Relaxed surfaces of Ru2Pb2O7 (P2/c)

Miller indices refer to the conventional cell with roughly a = 8.2 Å, b = 9.0 Å, c = 5.2 Å, beta = 104.3°. A slab's termination, or an adsorbate's site, needn't be the most stable one. Unless it was free, the lattice is the bulk crystal's, which may come from another functional.

A (21-1) slab (56 O, 16 Pb and 16 Ru atoms), relaxed in r2SCAN:
88
Lattice="10.367 0 0 4.256 10.4897 0 0 0 26.9008" pbc="T T F"
O 7.802 9.573 7.112
O 12.937 9.425 7.236
O 4.245 7.11 7.512
O 9.444 7.303 7.473
Pb 0.775 0.31 7.622
O 11.403 2.642 7.704
Pb 9.333 3.255 7.945
O 6.831 6.662 7.985
Ru 13.016 7.932 8.148
Ru 7.818 8.206 8.127
O 12.001 6.321 8.197
Pb 2.592 4.107 8.538
Pb 7.316 0.386 8.783
O 9.471 1.131 8.914
O 6.092 8.865 9.016
Ru 10.313 6.942 9.065
Ru 5.304 7.114 9.102
O 9.77 5.052 9.329
O 11.396 8.565 9.267
O 4.582 5.339 9.513
O 3.615 8.037 9.695
O 8.799 8.044 9.712
O 1.617 3.969 10.634
O 6.643 3.948 10.716
O 7.772 0.191 10.943
O 5.871 6.748 10.93
O 10.831 6.616 10.961
Ru 10.315 4.779 11.216
O 9.253 3.109 11.334
Ru 5.125 5.027 11.311
Pb 9.889 0.966 11.387
O 4.155 3.318 11.507
Pb 12.256 8.455 11.56
Pb 5.429 0.704 11.883
O 8.678 5.417 11.997
O 3.512 5.53 12.203
Pb 8.427 7.713 12.215
Ru 7.618 3.811 12.299
Ru 2.586 3.851 12.409
O 10.25 9.071 12.569
O 1.925 2.039 12.701
O 6.914 2.079 12.849
O 11.177 4.654 12.922
O 6.163 4.811 13.015
O 9.204 0.773 13.901
O 4.189 0.928 13.994
O 8.452 3.505 14.065
O 3.074 3.542 14.216
O 9.368 6.997 14.344
Ru 2.413 1.729 14.507
Ru 7.749 1.773 14.615
O 1.486 0.051 14.714
Pb 11.186 8.358 14.7
O 6.689 0.167 14.914
Pb 9.937 4.879 15.033
O 11.211 2.264 15.411
Pb 7.364 7.617 15.356
Pb 5.476 4.616 15.528
Ru 10.241 0.555 15.605
O 6.112 2.474 15.581
Ru 5.053 0.803 15.698
O 7.592 5.391 15.972
O 13.75 9.325 15.986
O 8.799 9.451 15.951
O 8.723 1.635 16.198
O 3.382 1.609 16.282
O 5.639 8.034 17.221
O 10.823 8.024 17.206
O 0.416 0.244 17.403
O 5.599 0.528 17.585
O 8.225 7.507 17.649
Ru 3.95 8.958 17.814
O 3.163 7.207 17.903
Ru 9.31 9.128 17.85
O 5.894 4.45 18.002
Pb 8.049 5.196 18.132
Pb 2.406 1.475 18.378
O 7.621 9.751 18.716
Ru 11.804 7.866 18.792
Ru 6.605 8.141 18.768
O 12.791 9.411 18.931
Pb 6.033 2.325 18.969
O 3.964 2.938 19.212
Pb 4.225 5.27 19.294
O 10.177 8.769 19.444
O 5.01 8.963 19.404
O 6.684 6.647 19.679
O 11.822 6.501 19.809

A (11-1) slab (42 O, 12 Pb and 12 Ru atoms), relaxed in r2SCAN with the first 22 atoms held:
66
Lattice="8.2891 0 0 -1.8479 10.2009 0 0 0 26.9028" pbc="T T F"
O 7.22 4.294 11.597
O 6.265 9.359 11.591
Pb 6.139 0.277 11.672
O 3.683 8.304 12.339
Pb 5.216 6.58 12.355
O 2.178 0.533 12.604
O 1.254 5.648 12.612
Ru 0.462 3.803 12.68
Ru -0.462 9.031 12.752
O -0.145 2.098 13.248
O -1.1 7.222 13.275
O 1.1 8.202 13.628
O 1.993 3.125 13.655
Ru 1.386 1.42 14.223
Ru 0.462 6.393 14.151
O -0.33 4.69 14.299
O -1.254 9.776 14.291
Pb 3.074 8.844 14.548
O 4.607 7.12 14.564
Pb 3.997 4.946 15.231
O 2.917 0.929 15.306
O 2.024 6.065 15.312
O 6.297 5.986 6.872
O 6.919 1.228 7.108
Pb 5.459 3.174 7.098
Pb 3.192 9.801 7.934
O 4.306 1.683 8.19
O -0.647 7.992 8.288
O 0.455 2.946 8.389
Ru 6.888 6.194 8.453
Ru 7.947 1.205 8.558
O 6.209 4.283 8.917
O 1.243 0.364 9.142
O 0.202 5.545 9.106
O 5.274 9.628 9.126
Ru -0.398 3.847 9.838
O 5.976 7.082 9.836
Ru -1.383 8.81 9.777
O 7.163 1.958 10.009
Pb 3.056 1.539 10.109
O 2.551 9.806 10.094
Pb 2.203 7.578 10.717
O 1.11 3.424 10.946
O 0.126 8.402 10.972
O -0.126 7.022 15.931
O 0.737 1.799 15.957
Pb 6.086 7.846 16.186
Pb 7.081 3.685 16.794
O 5.738 5.618 16.808
O 2.974 3.265 16.894
Ru 2.246 1.376 17.065
Ru 1.383 6.614 17.126
O 2.313 8.342 17.067
O 0.605 4.859 17.761
O 3.015 5.795 17.776
O -0.203 9.879 17.796
O 3.928 0.94 17.986
Ru 2.19 4.018 18.345
Ru 1.4 9.23 18.45
O 1.393 2.277 18.514
O 0.646 7.432 18.615
O 5.83 3.54 18.712
Pb 5.097 5.623 18.969
Pb 4.679 2.049 19.804
O 3.217 3.995 19.795
O 1.991 9.437 20.031

A (001) slab (42 O, 12 Pb and 12 Ru atoms), relaxed in r2SCAN with the first 24 atoms held:
66
Lattice="8.178 0 0 0 8.8696 0 0 0 29.0435" pbc="T T F"
O 4.783 0.513 11.36
Pb 2.702 7.344 12.317
O 6.593 4.981 12.567
O 6.625 8.357 12.576
O 6.513 2.209 12.969
O 1.203 0.034 13.245
Ru 5.292 0.801 13.245
Ru 5.292 3.78 13.245
O 4.07 2.209 13.521
O 3.99 4.981 13.923
O 3.958 8.357 13.914
Pb 7.882 7.344 14.173
Pb 1.877 1.526 14.871
O 5.801 0.513 15.13
O 5.769 3.888 15.12
O 5.689 6.66 15.523
Ru 4.467 5.09 15.799
Ru 4.467 8.069 15.799
O 0.378 8.835 15.799
O 3.246 6.66 16.074
O 3.134 0.513 16.467
O 3.166 3.888 16.477
Pb 7.057 1.526 16.726
O 4.976 8.357 17.683
O 8.088 4.82 7.338
Pb 5.296 6.668 7.422
O 0.106 8.313 7.633
O 6.411 2.171 7.777
O 3.329 7.523 7.996
Ru 7.407 3.658 8.391
Ru 7.464 0.762 8.452
O 0.549 2.212 8.588
O 5.744 4.897 8.807
O 5.756 8.429 8.826
Pb 3.581 0.679 8.931
Pb 1.441 6.797 8.933
O 7.574 3.929 10.204
O 7.455 0.632 10.297
O 7.32 6.674 10.438
O 2.076 8.593 10.38
Ru 6.109 5.125 10.721
Ru 6.107 8.097 10.758
O 4.883 6.662 10.942
Pb 1.024 1.526 11.434
O 4.835 3.904 11.371
Pb 0.558 7.344 17.609
O 4.924 4.966 17.673
O 4.876 2.207 18.1
Ru 3.652 0.773 18.286
Ru 3.65 3.744 18.323
O 2.439 2.195 18.605
O 7.684 0.276 18.664
O 2.305 8.236 18.747
O 2.186 4.941 18.84
Pb 0.142 2.072 20.11
Pb 6.179 8.191 20.112
O 4.004 0.441 20.217
O 4.016 3.972 20.236
O 1.033 6.657 20.457
Ru 2.297 8.107 20.592
Ru 2.353 5.211 20.654
O 6.431 1.349 21.046
O 3.35 6.698 21.266
O 1.477 0.556 21.411
Pb 4.464 2.201 21.621
O 1.672 4.049 21.706

A (111) slab (42 O, 12 Pb and 12 Ru atoms), relaxed in r2SCAN with the first 22 atoms held:
66
Lattice="11.0751 0 0 3.8186 9.6381 0 0 0 23.5371" pbc="T T F"
O 4.834 1.733 10.688
O 7.77 1.734 10.686
O 6.72 6.592 10.681
O 9.703 6.575 10.72
O 13.749 7.024 10.887
Ru 6.302 2.839 11.157
Ru 8.211 7.793 11.214
Pb 4.431 8.512 11.377
O 5.091 4.409 11.479
O 7 9.213 11.472
Pb 11.991 8.408 11.619
Pb 2.522 4.965 11.918
O 7.513 4.16 12.065
O 9.422 8.964 12.058
Pb 10.082 4.862 12.16
Ru 6.302 5.581 12.323
Ru 4.393 0.896 12.38
O 11.839 6.349 12.65
O 5.86 2.002 12.849
O 4.81 6.798 12.817
O 2.925 2.001 12.851
O 7.793 6.781 12.857
O 11.482 3.571 6.864
O 13.332 8.284 7.096
O 8.729 3.235 7.348
O 10.5 8.041 7.305
Pb 0.458 0.213 7.539
O 9.19 5.713 7.706
O 7.211 1.067 7.796
O 6.516 9.472 7.841
Ru 10.285 4.21 7.857
Ru 11.994 9.145 7.926
Pb 6.576 7.26 8.271
Pb 4.604 0.778 8.424
Pb 2.877 6.477 8.694
O 9.51 0.781 8.787
O 11.371 5.583 8.808
Ru 10.111 7.001 8.8
Ru 8.308 2.304 8.933
O 4.478 8.05 8.951
O 8.532 8.286 9.313
O 6.785 3.403 9.396
O 9.868 3.392 9.483
O 11.482 8.308 9.475
O 0.822 0.341 14.046
O 3.905 0.331 14.141
O 3.042 5.056 14.058
O 5.982 5.089 14.225
Ru 2.382 1.431 14.601
O 10.03 5.325 14.582
O 1.18 2.955 14.744
Ru 4.401 6.371 14.736
O 3.134 7.785 14.724
Pb 11.631 6.901 14.843
Pb 6.087 2.958 15.113
Pb 7.936 6.112 15.266
Ru 2.518 4.227 15.606
O 3.476 2.664 15.742
O 7.996 3.898 15.693
Ru 4.217 9.164 15.672
O 5.313 7.664 15.832
Pb 10.235 3.523 15.994
O 1.95 0.502 16.186
O 4.012 5.33 16.231
O 12.254 5.097 16.428
O 10.27 0.167 16.656
